Relaxed surfaces of SiMn5O12 (C2/m)

Miller indices refer to the conventional cell with roughly a = 8.4 Å, b = 6.2 Å, c = 6.8 Å, beta = 112.5°. A slab's termination, or an adsorbate's site, needn't be the most stable one. Unless it was free, the lattice is the bulk crystal's, which may come from another functional.

A (10-1) slab (20 Mn, 48 O and 4 Si atoms, net moment 8 μB), relaxed in r2SCAN+U:
72
Lattice="6.152 0 0 0 8.5365 0 0 0 26.0351" pbc="T T F"
O 0 2.895 7.145
O 0 5.687 7.111
O 0 8.514 7.16
O 1.902 1.463 8.15
O 4.25 1.463 8.15
O 1.936 6.945 8.199
O 4.216 6.945 8.199
Mn 0 1.432 8.253
Mn 0 4.257 8.31
O 1.946 4.379 8.26
O 4.206 4.379 8.26
Mn 0 7.128 8.331
Mn 3.076 8.497 8.269
Mn 3.076 2.851 8.467
Si 3.076 5.687 8.596
O 0 2.865 9.55
O 0 5.697 9.587
O 0 8.518 9.599
O 3.076 0 10.305
O 3.076 2.828 10.262
O 3.076 5.706 10.262
O 1.163 1.333 11.445
O 4.989 1.333 11.445
Mn 0 2.825 11.411
Mn 0 5.719 11.429
Si 0 8.533 11.396
Mn 3.076 1.382 11.506
O 1.203 4.266 11.463
Mn 3.076 4.261 11.54
O 4.949 4.266 11.463
O 1.167 7.204 11.466
Mn 3.076 7.159 11.498
O 4.985 7.204 11.466
O 3.076 0.006 12.722
O 3.076 2.837 12.735
O 3.076 5.69 12.696
O 0 0.007 13.3
O 0 2.838 13.313
O 0 5.69 13.339
Mn 0 1.462 14.529
Mn 0 4.222 14.537
Mn 0 7.12 14.495
Mn 3.076 0.019 14.624
O 1.913 1.511 14.59
O 4.239 1.511 14.59
Si 3.076 2.847 14.639
O 1.909 4.176 14.569
O 4.242 4.176 14.569
Mn 3.076 5.662 14.606
O 1.873 7.115 14.572
O 4.279 7.115 14.572
O 0 2.844 15.731
O 0 0.016 15.773
O 0 5.675 15.773
O 3.076 2.863 16.436
O 3.076 5.683 16.448
O 3.076 8.515 16.485
Si 0 5.694 17.439
Mn 0 8.529 17.568
Mn 3.076 4.252 17.704
Mn 3.076 7.123 17.725
Mn 3.076 1.412 17.782
Mn 0 2.884 17.766
O 1.14 4.435 17.836
O 5.012 4.435 17.836
O 1.13 7.001 17.775
O 5.022 7.001 17.775
O 1.174 1.381 17.885
O 4.978 1.381 17.885
O 3.076 2.867 18.875
O 3.076 5.694 18.924
O 3.076 8.486 18.89

A (010) slab (20 Mn, 48 O and 4 Si atoms, net moment 12 μB), relaxed in r2SCAN+U:
72
Lattice="6.7921 0 0 -3.2116 7.7493 0 0 0 25.9053" pbc="T T F"
O 3.396 0 7.094
O 4.62 2.674 7.182
O -1.04 5.076 7.182
O 5.723 0.493 8.148
O -2.143 7.256 8.148
Mn 3.997 1.309 8.216
O 2.249 2.094 8.173
O 0.087 3.092 8.238
O 3.494 4.657 8.238
O 1.331 5.655 8.173
Mn -0.417 6.44 8.216
Si -1.606 3.875 8.271
Mn 0.582 1.295 8.428
Mn 1.79 3.875 8.419
Mn 2.999 6.454 8.428
O 3.396 0 9.506
O 4.637 2.665 9.496
O -1.056 5.084 9.496
O 0.567 1.209 10.248
O 1.79 3.875 10.212
O 3.014 6.541 10.248
Mn 3.396 0 11.332
Mn 4.614 2.583 11.349
Mn -1.033 5.166 11.349
Si 0 0 11.447
O 5.143 0.767 11.393
O 2.909 1.803 11.394
O -0.496 3.367 11.41
O 4.076 4.382 11.41
O 0.672 5.947 11.394
O -1.563 6.982 11.393
Mn 1.194 2.562 11.45
Mn 2.386 5.187 11.45
O 0.567 1.22 12.572
O 1.79 3.875 12.619
O 3.014 6.53 12.572
O 3.396 0 13.286
O 4.619 2.655 13.334
O -1.039 5.094 13.334
O 5.682 0.508 14.495
Mn 3.992 1.313 14.455
O 2.278 2.072 14.511
O 0.043 3.108 14.512
Si -1.606 3.875 14.458
O 3.538 4.642 14.512
O 1.303 5.677 14.511
Mn -0.412 6.437 14.455
O -2.101 7.242 14.495
Mn 0.572 1.291 14.556
Mn 1.79 3.875 14.574
Mn 3.008 6.458 14.556
O 3.396 0 15.693
O 4.619 2.666 15.657
O -1.039 5.083 15.657
O 0.549 1.21 16.409
O 1.79 3.875 16.399
O 3.031 6.54 16.409
Mn 3.396 0 17.486
Mn 4.604 2.579 17.477
Mn -1.024 5.17 17.477
Si 0 0 17.634
O 5.099 0.783 17.667
O 2.937 1.781 17.732
Mn 1.189 2.565 17.69
Mn 2.391 5.184 17.69
O 0.644 5.969 17.732
O -1.519 6.967 17.667
O -0.537 3.381 17.757
O 4.118 4.368 17.757
O 0.566 1.201 18.724
O 3.015 6.548 18.724
O 1.79 3.875 18.811

A (11-1) slab (15 Mn, 36 O and 3 Si atoms, net moment 9 μB), relaxed in r2SCAN+U with the first 20 atoms held:
54
Lattice="5.2013 0 0 0.5339 7.1475 0 0 0 26.9011" pbc="T T F"
O 4.725 3.08 11.051
O 3.682 0.805 11.521
O 2.219 3.049 11.519
O 0.596 5.487 11.495
Si 3.638 2.376 12.344
Mn 2.099 4.744 12.337
Mn 5.177 0.007 12.35
O 5.057 1.703 13.168
O 3.595 3.947 13.166
O 2.013 6.412 13.192
O 2.551 1.672 13.636
O 0.974 4.036 13.664
O 4.614 6.401 13.677
Mn 1.04 2.389 14.507
Mn 4.673 4.739 14.535
Mn 3.124 7.137 14.521
O 1.099 0.726 15.365
O 4.74 3.091 15.378
O 3.162 5.456 15.406
O 3.7 0.715 15.85
O 3.975 0.755 7.113
O 2.298 3.206 7.062
O 0.724 5.715 7.123
Mn 3.615 2.32 7.971
Mn 2.014 4.76 7.984
Si 5.644 7.09 8.104
O 3.667 4.094 8.732
O 5.26 1.602 8.756
O 2.023 6.567 8.75
O 2.584 1.693 9.319
O 1.003 4.046 9.313
O 4.648 6.447 9.314
Mn 2.58 0.014 10.151
Mn 1.036 2.364 10.161
Mn 4.664 4.74 10.151
O 1.094 0.721 11.004
O 3.173 5.485 10.974
O 2.121 3.176 15.889
O 0.649 5.429 15.892
Mn 3.606 2.377 16.713
Si 2.056 4.74 16.71
Mn 5.726 7.116 16.707
O 5.154 1.667 17.527
O 3.525 4.103 17.501
O 2.073 6.345 17.494
O 1.072 4.102 18.034
O 2.611 1.699 18.099
O 4.718 6.477 18.111
Mn 0.983 2.35 18.839
Mn 4.625 4.718 18.822
Mn 3.058 7.083 18.846
O 1.221 0.795 19.77
O 4.87 3.19 19.762
O 3.33 5.561 19.789
